Relaxed surfaces of CeO2 (Fm-3m)

Miller indices refer to the conventional cell with roughly a = 5.4 Å. A slab's termination, or an adsorbate's site, needn't be the most stable one. Unless it was free, the lattice is the bulk crystal's, which may come from another functional.

A (111) slab (3 Ce and 6 O atoms), relaxed in r2SCAN:
9
Lattice="3.8449 0 0 -1.9225 3.3298 0 0 0 23.4284" pbc="T T F"
O 1.922 1.11 7.84
Ce 0 0 8.599
O 0 2.22 9.388
O 0 0 10.917
Ce 0 2.22 11.714
O 1.922 1.11 12.512
O 0 2.22 14.04
Ce 1.922 1.11 14.83
O 0 0 15.588

A (111) slab with H added as an adsorbate (9 Ce, 1 H and 18 O atoms, net moment 1 μB), relaxed in r2SCAN with the first 15 atoms held:
28
Lattice="0 6.6596 0 -5.7674 3.3298 0 0 0 23.4284" pbc="T T F"
O -1.922 1.11 6.59
O -3.845 4.44 6.59
O 0 4.44 6.59
Ce 0 0 7.349
Ce -1.922 3.33 7.349
Ce -3.845 6.66 7.349
O -3.845 2.22 8.138
O 0 2.22 8.138
O -1.922 5.55 8.138
O 0 0 9.667
O -1.922 3.33 9.667
O -3.845 6.66 9.667
Ce -3.845 2.22 10.464
Ce 0 2.22 10.464
Ce -1.922 5.55 10.464
O -1.97 1.138 11.28
O 0 4.384 11.28
O -3.797 4.467 11.28
O 0 2.117 12.848
O -3.933 2.271 12.847
O -1.834 5.6 12.846
Ce -2.012 1.161 13.58
Ce 0 4.336 13.58
Ce -3.755 4.491 13.58
O -1.922 3.33 14.391
O -3.845 6.659 14.391
O -0.001 6.655 14.783
H -0.002 6.648 15.745

A (111) slab (9 Ce and 18 O atoms), relaxed in r2SCAN with the first 15 atoms held:
27
Lattice="0 6.6596 0 -5.7674 3.3298 0 0 0 23.4284" pbc="T T F"
O -1.922 1.11 6.59
O -3.845 4.44 6.59
O 0 4.44 6.59
Ce 0 0 7.349
Ce -1.922 3.33 7.349
Ce -3.845 6.66 7.349
O -3.845 2.22 8.138
O 0 2.22 8.138
O -1.922 5.55 8.138
O 0 0 9.667
O -1.922 3.33 9.667
O -3.845 6.66 9.667
Ce -3.845 2.22 10.464
Ce 0 2.22 10.464
Ce -1.922 5.55 10.464
O -1.923 1.11 11.262
O -3.845 4.44 11.262
O 0 4.439 11.262
O -3.845 2.22 12.793
O 0 2.219 12.794
O -1.922 5.55 12.793
Ce -1.922 1.11 13.581
Ce -3.845 4.44 13.581
Ce 0 4.44 13.581
O -1.922 3.33 14.339
O -3.845 6.66 14.339
O 0 6.658 14.339

A (111) slab (9 Ce and 18 O atoms), relaxed in HSE06+D4 with the first 15 atoms held:
27
Lattice="0 6.6596 0 -5.7674 3.3298 0 0 0 23.4284" pbc="T T F"
O -1.922 1.11 6.59
O -3.845 4.44 6.59
O 0 4.44 6.59
Ce 0 0 7.349
Ce -1.922 3.33 7.349
Ce -3.845 6.66 7.349
O -3.845 2.22 8.138
O 0 2.22 8.138
O -1.922 5.55 8.138
O 0 0 9.667
O -1.922 3.33 9.667
O -3.845 6.66 9.667
Ce -3.845 2.22 10.464
Ce 0 2.22 10.464
Ce -1.922 5.55 10.464
O -1.922 1.11 11.245
O -3.845 4.44 11.245
O 0 4.44 11.245
O -3.845 2.22 12.722
O 0 2.22 12.722
O -1.922 5.55 12.722
Ce -1.922 1.11 13.494
Ce -3.845 4.44 13.494
Ce 0 4.44 13.494
O 0 0 14.221
O -1.922 3.33 14.221
O -3.845 6.66 14.221

A (111) slab with H added as an adsorbate (9 Ce, 1 H and 18 O atoms, net moment 1 μB), relaxed in HSE06+D4 with the first 15 atoms held:
28
Lattice="0 6.6596 0 -5.7674 3.3298 0 0 0 23.4284" pbc="T T F"
O -1.922 1.11 6.59
O -3.845 4.44 6.59
O 0 4.44 6.59
Ce 0 0 7.349
Ce -1.922 3.33 7.349
Ce -3.845 6.66 7.349
O -3.845 2.22 8.138
O 0 2.22 8.138
O -1.922 5.55 8.138
O 0 0 9.667
O -1.922 3.33 9.667
O -3.845 6.66 9.667
Ce -3.845 2.22 10.464
Ce 0 2.22 10.464
Ce -1.922 5.55 10.464
O -0.003 4.382 11.247
O -3.791 4.471 11.205
O -1.973 7.796 11.247
O -0.032 2.152 12.742
O -3.919 8.885 12.742
O -1.782 5.631 12.781
Ce -2.021 1.177 13.486
Ce -5.758 7.651 13.486
Ce -3.767 4.485 13.567
O -1.811 3.25 14.306
O -3.859 6.796 14.306
O -0.052 6.629 14.696
H -0.081 6.62 15.654

A (111) slab with H2O added as an adsorbate (9 Ce, 2 H and 19 O atoms), relaxed in r2SCAN with the first 9 atoms held:
30
Lattice="0 6.6596 0 -5.7674 3.3298 0 0 0 23.4284" pbc="T T F"
O -1.923 1.111 6.59
O -3.848 4.442 6.59
O -0.001 4.44 6.59
Ce -0.002 0.002 7.349
Ce -1.924 3.331 7.349
Ce -3.847 6.661 7.349
O -3.847 2.221 8.139
O -0.002 2.221 8.14
O -1.924 5.551 8.139
O -0.001 0.008 9.661
O -1.928 3.329 9.664
O -3.84 6.658 9.671
Ce -1.915 5.548 10.456
Ce -5.767 5.56 10.468
Ce -3.852 8.877 10.466
O -0.006 4.453 11.233
O -1.91 1.12 11.272
O -3.85 4.424 11.272
O -1.91 5.536 12.776
O -5.742 5.61 12.804
O -3.868 8.833 12.812
Ce -1.915 1.109 13.576
Ce -3.836 4.435 13.575
Ce -0.035 4.468 13.608
O -0.016 0.05 14.305
O -1.955 3.319 14.34
O -3.731 6.585 14.426
H -4.627 6.972 15.835
O -5.413 7.478 16.17
H -0.273 3.503 16.509

A (111) slab with H2O added as an adsorbate (9 Ce, 2 H and 19 O atoms), relaxed in r2SCAN with the first 9 atoms held:
30
Lattice="0 6.6596 0 -5.7674 3.3298 0 0 0 23.4284" pbc="T T F"
O -1.923 1.111 6.59
O -3.848 4.442 6.59
O -0.001 4.44 6.59
Ce -0.002 0.002 7.349
Ce -1.924 3.331 7.349
Ce -3.847 6.661 7.349
O -3.847 2.221 8.139
O -0.002 2.221 8.14
O -1.924 5.551 8.139
O -0.003 0.014 9.652
O -1.935 3.325 9.654
O -3.834 6.654 9.686
Ce -1.909 5.543 10.456
Ce -5.765 5.572 10.465
Ce -3.863 8.867 10.465
O -0.037 4.463 11.195
O -1.876 1.149 11.277
O -3.858 4.381 11.276
O -1.955 5.566 12.773
O -5.676 5.658 12.834
O -3.887 8.743 12.834
Ce -1.86 1.152 13.559
Ce -3.849 4.367 13.557
Ce -0.104 4.501 13.669
O -0.015 0.106 14.262
O -2.031 3.293 14.278
O -3.494 6.467 14.676
H -4.073 6.744 15.423
O -5.535 7.531 15.813
H -0.444 4.086 16.484

A (111) slab with H2O added as an adsorbate (9 Ce, 2 H and 19 O atoms), relaxed in r2SCAN with the first 9 atoms held:
30
Lattice="0 6.6596 0 -5.7674 3.3298 0 0 0 23.4284" pbc="T T F"
O -1.923 1.111 6.59
O -3.848 4.442 6.59
O -0.001 4.44 6.59
Ce -0.002 0.002 7.349
Ce -1.924 3.331 7.349
Ce -3.847 6.661 7.349
O -3.847 2.221 8.139
O -0.002 2.221 8.14
O -1.924 5.551 8.139
O -0.002 0.008 9.66
O -1.929 3.329 9.663
O -3.841 6.658 9.67
Ce -0.001 2.229 10.468
Ce -1.917 5.547 10.455
Ce -3.853 8.877 10.465
O -0.008 4.452 11.23
O -1.913 1.118 11.271
O -3.852 4.425 11.27
O -1.91 5.533 12.775
O -5.749 5.609 12.803
O -3.871 8.834 12.809
Ce -3.839 4.437 13.575
Ce -0.034 4.467 13.602
Ce -1.92 7.764 13.575
O -0.021 0.049 14.306
O -1.961 3.316 14.35
O -3.741 6.585 14.42
H -4.721 6.927 15.896
O -5.512 7.443 16.172
H -0.439 3.481 16.384

A (111) slab with NH3 added as an adsorbate (9 Ce, 3 H, 1 N and 18 O atoms), relaxed in r2SCAN with the first 9 atoms held:
31
Lattice="0 6.6596 0 -5.7674 3.3298 0 0 0 23.4284" pbc="T T F"
O -1.923 1.111 6.59
O -3.848 4.442 6.59
O -0.001 4.44 6.59
Ce -0.002 0.002 7.349
Ce -1.924 3.331 7.349
Ce -3.847 6.661 7.349
O -3.847 2.221 8.139
O -0.002 2.221 8.14
O -1.924 5.551 8.139
O -0.001 0.013 9.652
O -1.934 3.325 9.652
O -3.838 6.657 9.687
Ce 0 2.241 10.465
Ce -1.911 5.544 10.457
Ce -3.863 8.87 10.464
O -0.044 4.466 11.205
O -1.879 1.143 11.271
O -3.851 4.386 11.271
O -5.681 5.642 12.82
O -1.966 5.576 12.795
O -3.881 8.759 12.821
Ce -1.868 1.147 13.558
Ce -3.849 4.376 13.557
Ce -0.095 4.496 13.667
O -2.009 3.271 14.283
O -5.76 3.436 14.284
O -3.596 6.516 14.65
H -4.171 6.849 15.407
N -5.598 7.673 15.979
H -0.492 3.779 16.504
H -5.442 8.528 16.504

A (111) slab with NH3 added as an adsorbate (9 Ce, 3 H, 1 N and 18 O atoms), relaxed in r2SCAN with the first 9 atoms held:
31
Lattice="0 6.6596 0 -5.7674 3.3298 0 0 0 23.4284" pbc="T T F"
O -1.923 1.111 6.59
O -3.848 4.442 6.59
O -0.001 4.44 6.59
Ce -0.002 0.002 7.349
Ce -1.924 3.331 7.349
Ce -3.847 6.661 7.349
O -3.847 2.221 8.139
O -0.002 2.221 8.14
O -1.924 5.551 8.139
O -0.001 0.008 9.664
O -1.929 3.328 9.664
O -3.841 6.658 9.665
Ce -0.001 2.232 10.463
Ce -1.914 5.546 10.462
Ce -3.855 8.876 10.463
O -0.001 4.442 11.229
O -1.923 1.112 11.269
O -3.846 4.441 11.269
O -0.001 2.26 12.797
O -1.891 5.533 12.796
O -3.879 8.862 12.798
Ce -1.922 1.112 13.567
Ce -3.845 4.442 13.567
Ce -0.002 4.441 13.618
O -0.001 0.07 14.372
O -1.981 3.299 14.37
O -3.785 6.626 14.372
N -5.748 7.771 16.272
H -0.8 3.967 16.626
H -4.909 7.292 16.569
H -5.735 8.731 16.589
